Computed properties of LaFeIrSn2 (I-4m2)

This crystal was modelled from LaFeIrSi2 (I-4m2; itself a constructed crystal) by replacing Si by Sn.

Method
VASP relaxed the cell in r2SCAN, with PBE PAW potentials (Fe, Sn_d, La, Ir), a 450 eV cutoff, Gaussian smearing of 0.1 eV. A copy was also relaxed with PBEsol (VASP) and the machine-learned potential MACE-MPA-0.

Computing times, on virtual CPUs of a shared Intel Xeon server
Method | k-points | One run
r2SCAN (VASP) | 9×9×9 | not given
PBEsol (VASP) | 9×9×9 | not given
MS-PBEl (VASP) | 9×9×9 | not given
MACE-MPA-0 | n/a | under 1 s on 1 CPU
PBEsol+DMFT (w2dynamics) | 10×10×10 | 5.4 min on 8 CPUs
One run is the wall time to compute the 5-atom cell from scratch, at fixed geometry with those k-points, plus any analysis of its bands, orbitals and charges, which differs between methods. DMFT's k-points and times are for primitive cells, which can have fewer atoms, and one run covers its bands and all the iterations of its loop.

A machine-learned potential finds that this structure, once disturbed, distorts and gains at least 38 meV per atom. r2SCAN tends to overstate a metal's moments. The density of states is a broadened average over interpolated bands, and can be 20% or more from the value at the Fermi level itself. Bulk LaFeIrSn2 was computed with parallel spins. At its relaxed geometry under PBEsol, one antiparallel start ends about 60 meV per magnetic atom lower, so the moment, gap and stability given are not the ground state's. That test may not hold for r2SCAN, which finds much larger moments.

Structure
The crystal is tetragonal (I-4m2). Its primitive cell in fractional coordinates:
a, b, c = 4.514, 4.514, 6.356 Å; α, β, γ = 110.8°, 69.2°, 90°
Sn 0.3691 0.6309 0.2618
Sn 0.6309 0.3691 0.7382
Fe 0.25 0.25 0.5
La 0 0 0
Ir 0.75 0.75 0.5

Properties
Property | r2SCAN | PBEsol | MACE-MPA-0
Formation energy (eV/atom) | −0.387 | −0.335 | −0.323
Spin moment per atom (μB) | 0.53 | 0.38 | n/a
Volume per atom (Å³) | 22.40 | 21.43 | 21.90
Density of states at E_F (states/eV per atom) | 0.66 | 1.21 | n/a

It has no band gap in r2SCAN, and the states at the Fermi level are mainly Fe d and Ir d. Dynamical mean-field theory (PBEsol+DMFT in w2dynamics; U = 6.6 eV and J = 0.82 eV on Fe d; no 4f states) describes the paramagnet at 600 K. Such results depend on U and J. The paramagnet is a metal whose quasiparticles are damped, so its mass enhancement is rough. It has a mass enhancement of 3.3 and unscreened d moments of up to 1.9 μB.

Stability
At 0 K, MACE-MPA-0 finds it unstable, with imaginary vibration at the zone centre (down to 35i cm⁻¹).